Relaxed structures from a DFT study of these cases:
- a Si dangling bond (backed by two N and one O) with P in place of the Si near the interface of SiO2 on Si3N4
- a Si dangling bond (backed by two N and one O) near the interface of SiO2 on Si3N4

They can include metastable forms and reference structures, such as a clean host or a free molecule. Learned potentials proposed many of the starting structures, and made any amorphous part.

A periodic cell (H10N81O75PSi96, charge -1, net moment 1 μB), relaxed in HSE06:
263
Lattice="11.3 0 0 0 11.3 0 0.0291 0.0511 25.4063" pbc="T T T"
O 6.322 10.13 0.15
Si 6.842 8.6 0.245
P 9.692 2.574 0.278
O 9.088 5.839 0.335
Si 3.225 9.736 0.31
N 1.781 6.498 0.351
O 10.271 10.63 0.449
N 10.703 7.9 0.452
O 5.015 5.898 0.734
N 4.175 8.36 0.833
O 11.093 3.199 0.931
N 1.669 9.299 0.856
Si 1.001 2.075 1.079
Si 6.116 4.765 1.063
N 3.803 11.149 1.072
Si 3.43 3.784 1.32
Si 5.544 10.931 1.282
N 8.529 2.826 1.424
Si 10.018 6.624 1.415
N 6.29 1.064 1.579
O 2.47 2.514 1.652
N 5.058 3.5 1.688
N 6.612 7.918 1.824
N 11.23 5.576 2.04
Si 1.552 6.156 1.978
Si 10.4 11.108 2.037
Si 7.852 1.391 2.207
N 0.429 0.993 2.252
N 2.721 4.956 2.329
N 7.159 5.212 2.372
Si 5.044 8.431 2.384
N 8.906 0.23 2.595
Si 1.322 9.216 2.563
Si 5.553 2.162 2.681
Si 8.084 3.804 2.779
N 5.221 10.07 2.792
Si 7.391 6.861 2.933
N 9.133 7.077 2.896
N 11.041 9.748 2.887
Si 3.778 11.046 2.867
N 1.545 7.565 3.083
H 10.334 9.053 3.085
N 7.07 2.543 3.406
Si 10.986 4.653 3.462
H 3.505 7.099 3.511
N 2.392 10.233 3.487
N 4.311 1.29 3.61
N 9.506 3.901 3.737
N 4.402 7.513 3.698
N 0.88 3.472 3.764
Si 2.385 4.262 3.849
H 9.695 1.213 3.853
Si 0.628 1.754 3.86
Si 9.641 6.712 4.539
N 10.419 1.411 4.571
N 6.809 7.316 4.561
N 2.42 5.686 4.736
N 11.166 6.039 4.66
Si 1.347 6.939 4.723
N 1.936 1.174 4.89
N 3.431 3.538 4.995
Si 3.516 1.873 5.076
Si 1.88 10.749 5.074
H 7.406 2.468 5.189
N 8.459 5.543 5.159
Si 5.232 7.196 5.154
Si 9.05 3.988 5.437
N 0.333 10.413 5.692
Si 10.288 0.325 5.807
N 9.232 7.795 5.836
Si 7.773 6.833 5.92
N 8.035 2.726 5.963
Si 3.303 4.991 5.959
N 4.858 5.668 6.036
N 1.864 7.707 6.218
N 3.068 10.156 6.22
H 10.88 4.956 6.34
N 8.928 10.689 6.293
H 5.553 10.677 6.423
N 5.064 8.278 6.548
N 10.207 4.257 6.633
N 4.169 1.54 6.672
Si 3.355 8.539 6.787
Si 9.283 9.088 6.889
Si 4.275 11.14 6.954
N 10.734 0.839 7.354
N 2.279 5.173 7.378
Si 5.787 5.273 7.437
N 6.992 6.56 7.403
Si 0.361 10.629 7.387
Si 7.465 2.496 7.544
N 6.057 3.547 7.668
Si 1.839 6.799 7.738
N 7.686 9.169 7.746
Si 7.979 10.899 7.746
Si 6.321 8.141 7.841
N 6.795 0.873 7.922
N 10.756 9.277 7.959
Si 4.674 2.544 8.075
N 1.639 0.2 8.152
Si 10.263 3.784 8.229
N 0.596 3.148 8.293
N 3.171 7.702 8.325
Si 0.544 1.485 8.425
N 8.928 2.716 8.508
Si 1.962 4.065 8.63
N 4.217 10.842 8.689
N 3.269 3.089 8.882
N 4.901 5.546 8.858
N 0.6 6.953 8.95
Si 5.662 0.37 9.225
N 8.872 11.162 9.192
Si 0.244 8.603 9.3
Si 4.299 7.023 9.435
Si 2.604 10.964 9.432
N 5.618 8.152 9.463
Si 9.414 1.456 9.574
N 10.231 4.858 9.574
H 5.272 4.987 9.615
N 5.091 1.853 9.704
N 1.698 9.547 9.873
N 11.093 1.258 9.982
H 9.368 4.857 10.095
N 1.713 4.829 10.168
Si 0.253 5.738 10.196
N 6.46 10.656 10.305
Si 3.568 2.295 10.408
N 2.416 0.99 10.674
Si 8.047 11.186 10.674
Si 5.87 9.142 10.836
N 10.913 8.68 10.898
N 8.449 1.578 10.981
N 3.867 6.496 11.033
H 8.805 7.041 11.047
Si 2.934 5.024 11.346
Si 0.662 0.851 11.37
Si 1.181 9.208 11.465
N 3.681 3.479 11.706
N 11.175 6.248 11.84
Si 9.983 7.536 11.77
O 7.048 8.741 11.921
N 4.476 9.17 11.915
N 8.706 10.754 12.228
Si 3.771 7.635 12.314
N 0.959 10.671 12.28
N 2.046 8.014 12.406
Si 9.091 1.162 12.485
N 10.792 1.579 12.599
O 2.244 5.417 12.779
O 5.624 4.739 12.933
Si 1.161 6.614 12.931
Si 7.442 9.934 12.994
N 6.094 11.057 13.036
Si 4.545 3.534 13.239
N 9.621 8.164 13.324
Si 4.617 10.237 13.311
H 10.18 8.988 13.513
O 3.273 11.121 13.528
O 5.43 2.242 13.58
O 8.056 1.627 13.677
N 4.667 7.048 13.752
Si 1.711 10.741 13.799
Si 6.022 5.963 13.914
O 7.468 6.754 13.898
Si 6.522 1.14 13.951
Si 0.131 1.874 14.128
O 1.224 3.053 14.159
O 0.846 6.883 14.513
Si 8.422 7.945 14.524
O 0.926 0.554 14.631
O 3.621 3.726 14.606
N 7.576 9.442 14.646
O 1.53 9.423 14.682
N 4.855 9.539 14.893
O 10.288 2.196 15.201
Si 4.527 7.912 15.242
O 6.214 5.161 15.321
Si 2.261 3.281 15.394
O 6.397 0.53 15.465
Si 1.541 8.019 15.458
Si 6.289 10.191 15.621
O 3.059 7.622 15.829
O 9.117 7.768 15.97
O 2.425 1.879 16.248
O 5.637 7.39 16.331
O 1.532 4.371 16.398
Si 6.343 5.964 16.714
Si 10.261 2.009 16.798
O 10.508 5.799 16.829
O 0.833 8.243 16.884
O 8.762 1.585 17.142
Si 9.309 6.796 17.246
O 6.147 9.96 17.23
O 0.091 0.97 17.272
O 7.833 6.103 17.338
Si 1.698 0.9 17.377
Si 0.24 4.678 17.37
O 10.614 3.378 17.539
O 1.966 10.578 17.493
O 5.49 5.111 17.744
Si 1.228 9.248 18.109
O 4.691 2.795 18.422
Si 7.987 1.782 18.535
O 7.289 3.242 18.611
Si 5.839 10.772 18.605
O 6.847 0.697 18.664
O 2.272 1.573 18.735
O 9.675 7.505 18.67
O 4.388 0.168 18.765
Si 5.818 3.908 18.757
O 0.693 5.109 18.839
O 11.107 9.678 18.762
Si 3.83 1.639 19.162
O 2.121 8.4 19.187
Si 9.984 8.835 19.576
O 9.071 1.45 19.674
O 8.559 9.558 19.775
O 6.04 9.841 19.917
O 5.758 4.635 20.186
O 3.835 6.548 20.218
Si 0.772 4.966 20.445
Si 2.512 7.468 20.479
O 3.906 2.079 20.711
O 1.874 3.816 20.709
O 1.31 6.441 20.896
Si 7.367 9.84 20.854
O 10.66 4.523 21.145
Si 4.84 5.606 21.097
O 10.584 8.75 21.093
Si 8.977 0.981 21.223
Si 3.128 3.23 21.543
O 7.665 11.329 21.471
O 10.24 0.059 21.609
O 2.872 8.449 21.721
O 8.952 2.419 21.962
O 4.013 4.519 21.972
O 5.785 6.542 21.978
O 7.24 8.723 22.01
Si 10.838 9.968 22.177
Si 10.032 3.577 22.35
O 1.125 10.26 22.358
O 2.625 2.474 22.851
O 11.268 2.723 22.915
Si 6.771 7.429 22.895
Si 2.183 9.2 22.972
O 8.044 6.543 23.332
O 9.302 4.464 23.465
O 10.157 9.531 23.562
Si 1.347 2.955 23.694
O 1.408 4.637 23.744
O 1.257 8.15 23.79
O 3.639 6.536 24.007
O 3.226 9.814 24.058
Si 8.354 5.364 24.414
N 6.04 7.813 24.382
Si 2.497 5.508 24.594
O 1.349 1.893 24.914
O 6.999 4.675 25.045
Si 4.665 7.165 25.137
Si 9.899 9.299 25.147
O 3.295 4.227 25.185
O 8.404 8.768 25.274
Si 1.051 8.017 25.388

A periodic cell (H10N81O75PSi96, charge -2), relaxed in HSE06:
263
Lattice="11.3 0 0 0 11.3 0 0.0291 0.0511 25.4063" pbc="T T T"
P 9.413 2.962 0.083
Si 6.841 8.609 0.241
O 6.29 10.134 0.161
N 1.743 6.502 0.343
Si 3.222 9.739 0.308
O 8.992 5.956 0.433
O 10.254 10.689 0.426
N 10.692 7.949 0.479
O 10.972 3.324 0.759
O 4.996 5.91 0.757
N 4.161 8.361 0.834
N 1.659 9.315 0.843
Si 0.837 2.195 0.998
Si 6.088 4.758 1.078
N 3.785 11.16 1.069
Si 3.373 3.797 1.323
Si 5.527 10.945 1.291
Si 9.985 6.676 1.448
N 8.449 2.87 1.455
N 6.256 1.084 1.589
O 2.327 2.588 1.61
N 4.993 3.509 1.725
N 6.605 7.951 1.837
Si 1.519 6.182 1.976
Si 10.354 11.16 2.013
N 11.2 5.618 2.066
N 0.32 1.101 2.202
Si 7.828 1.426 2.194
N 2.695 4.994 2.338
N 7.089 5.237 2.432
Si 5.027 8.444 2.378
Si 1.289 9.244 2.543
N 8.856 0.239 2.587
Si 5.52 2.177 2.694
Si 8.022 3.83 2.804
N 5.186 10.082 2.803
Si 7.367 6.883 2.944
N 9.109 7.117 2.946
N 11.019 9.81 2.87
Si 3.746 11.062 2.855
N 1.507 7.6 3.082
H 10.306 9.126 3.088
N 7.029 2.548 3.444
Si 10.942 4.691 3.471
H 3.55 7.002 3.487
N 2.351 10.266 3.473
N 4.262 1.303 3.609
N 4.382 7.526 3.701
H 9.647 1.205 3.846
Si 0.571 1.794 3.822
N 0.834 3.51 3.776
N 9.465 3.935 3.753
Si 2.344 4.293 3.847
N 10.378 1.419 4.56
Si 9.616 6.736 4.57
N 6.792 7.346 4.589
N 2.395 5.717 4.741
N 11.141 6.067 4.69
Si 1.32 6.97 4.715
N 1.88 1.203 4.872
N 3.387 3.559 4.995
Si 3.465 1.892 5.06
Si 1.841 10.778 5.054
H 7.395 2.48 5.184
N 8.441 5.563 5.211
Si 5.213 7.219 5.156
Si 9.027 4.003 5.446
N 0.302 10.426 5.694
Si 10.263 0.346 5.803
Si 7.747 6.856 5.944
N 9.209 7.813 5.874
N 8.016 2.737 5.973
Si 3.276 5.01 5.954
N 4.83 5.689 6.043
N 1.837 7.73 6.224
N 3.034 10.18 6.209
H 10.876 4.944 6.338
N 8.906 10.708 6.307
H 5.528 10.704 6.407
N 10.202 4.247 6.636
N 5.033 8.303 6.556
N 4.13 1.56 6.664
Si 3.324 8.562 6.783
Si 9.258 9.108 6.909
Si 4.247 11.159 6.935
N 10.713 0.857 7.356
N 2.253 5.186 7.38
Si 5.759 5.292 7.439
N 6.958 6.583 7.425
Si 0.338 10.645 7.384
Si 7.442 2.513 7.547
N 6.033 3.563 7.673
Si 1.816 6.814 7.734
Si 7.954 10.92 7.75
Si 6.288 8.165 7.846
N 7.655 9.193 7.764
N 6.769 0.888 7.924
N 10.735 9.301 7.978
Si 4.649 2.554 8.064
N 1.615 0.21 8.159
Si 10.244 3.792 8.234
N 0.577 3.156 8.316
N 3.146 7.717 8.327
Si 0.52 1.494 8.433
N 8.903 2.731 8.527
Si 1.944 4.077 8.63
N 4.197 10.852 8.677
N 3.25 3.099 8.882
N 4.87 5.556 8.861
N 0.583 6.967 8.957
Si 5.639 0.378 9.22
N 8.841 11.184 9.203
Si 0.233 8.617 9.305
Si 4.273 7.035 9.435
Si 2.59 10.973 9.427
N 5.587 8.169 9.472
Si 9.391 1.472 9.592
N 10.219 4.867 9.581
H 5.244 4.998 9.617
N 5.071 1.861 9.697
N 1.692 9.554 9.878
N 11.073 1.261 9.995
H 9.343 4.906 10.079
N 1.702 4.838 10.174
Si 0.242 5.748 10.197
N 6.43 10.672 10.319
Si 3.553 2.302 10.401
N 2.404 0.995 10.676
Si 8.019 11.197 10.683
Si 5.85 9.151 10.844
N 10.912 8.689 10.909
N 8.433 1.585 11.009
N 3.857 6.498 11.037
H 8.802 7.056 11.053
Si 2.927 5.025 11.347
Si 0.655 0.845 11.375
Si 1.186 9.206 11.47
N 3.687 3.483 11.7
N 11.166 6.251 11.845
Si 9.983 7.545 11.776
O 7.033 8.737 11.921
N 4.465 9.169 11.936
N 8.691 10.744 12.228
Si 3.769 7.627 12.323
N 0.971 10.667 12.291
N 2.042 8.006 12.411
Si 9.085 1.145 12.502
N 10.784 1.555 12.614
O 2.235 5.41 12.783
O 5.653 4.731 12.91
Si 1.155 6.608 12.933
Si 7.437 9.917 13.004
N 6.09 11.04 13.06
Si 4.574 3.525 13.218
N 9.625 8.172 13.33
Si 4.614 10.223 13.34
H 10.181 8.999 13.515
O 5.461 2.234 13.566
O 3.274 11.115 13.565
O 8.07 1.591 13.718
N 4.683 7.029 13.75
Si 1.711 10.722 13.817
Si 6.045 5.95 13.901
O 7.486 6.749 13.89
Si 6.526 1.119 13.976
Si 0.147 1.845 14.132
O 1.306 2.96 14.087
O 0.841 6.87 14.516
Si 8.435 7.936 14.534
O 3.661 3.712 14.589
O 0.889 0.503 14.659
O 1.552 9.394 14.689
N 7.58 9.427 14.659
N 4.859 9.509 14.914
O 10.356 2.253 15.227
Si 4.541 7.875 15.249
O 6.252 5.135 15.298
Si 2.299 3.23 15.35
O 6.385 0.505 15.489
Si 1.554 7.991 15.465
Si 6.291 10.162 15.648
O 3.07 7.575 15.821
O 9.138 7.745 15.974
O 2.462 1.842 16.228
O 1.532 4.326 16.304
O 5.646 7.338 16.335
Si 6.371 5.915 16.706
Si 10.313 2.009 16.821
O 10.528 5.757 16.803
O 0.863 8.213 16.895
O 8.809 1.569 17.123
Si 9.342 6.761 17.244
O 0.139 0.958 17.28
Si 0.291 4.656 17.331
O 7.86 6.073 17.329
O 6.162 9.901 17.251
Si 1.746 0.87 17.376
O 2.002 10.546 17.485
O 10.672 3.363 17.589
O 5.536 5.024 17.716
Si 1.28 9.213 18.122
O 4.756 2.723 18.442
Si 8.031 1.715 18.526
O 6.885 0.634 18.633
O 7.343 3.18 18.623
O 2.342 1.529 18.727
O 0.87 5.122 18.738
O 9.736 7.454 18.664
Si 5.89 10.698 18.653
O 4.439 0.094 18.827
Si 5.873 3.851 18.765
O 11.161 9.63 18.782
Si 3.89 1.578 19.193
O 2.202 8.375 19.178
O 9.118 1.33 19.635
Si 10.042 8.775 19.597
O 8.609 9.475 19.791
O 6.114 9.768 19.958
O 5.821 4.611 20.171
O 3.921 6.531 20.232
Si 0.881 4.928 20.349
Si 2.587 7.436 20.478
O 2 3.799 20.639
O 3.966 2.023 20.737
O 1.38 6.402 20.849
O 10.746 4.433 20.92
Si 7.442 9.732 20.912
Si 4.926 5.579 21.115
O 10.646 8.695 21.107
Si 9.029 0.919 21.206
Si 3.201 3.206 21.546
O 7.735 11.244 21.488
O 10.305 11.313 21.575
O 2.911 8.415 21.726
O 9.009 2.388 21.87
O 4.096 4.484 21.974
O 5.87 6.489 22.003
O 7.363 8.598 22.052
Si 10.105 3.567 22.193
Si 10.891 9.935 22.177
O 1.177 10.237 22.335
O 0.054 2.713 22.741
O 2.671 2.484 22.859
Si 6.886 7.292 22.989
Si 2.217 9.174 22.971
O 9.447 4.577 23.202
O 8.042 6.362 23.528
Si 1.349 2.969 23.64
O 10.201 9.536 23.564
O 1.425 4.651 23.695
O 1.262 8.147 23.784
O 3.633 6.551 24.012
O 3.244 9.805 24.056
N 6.045 7.819 24.385
Si 8.529 5.045 24.565
Si 2.483 5.524 24.584
O 1.28 1.925 24.868
O 6.958 4.597 25.103
Si 4.676 7.166 25.138
Si 9.896 9.338 25.148
O 3.28 4.253 25.189
O 8.392 8.844 25.255
Si 1.03 8.03 25.383
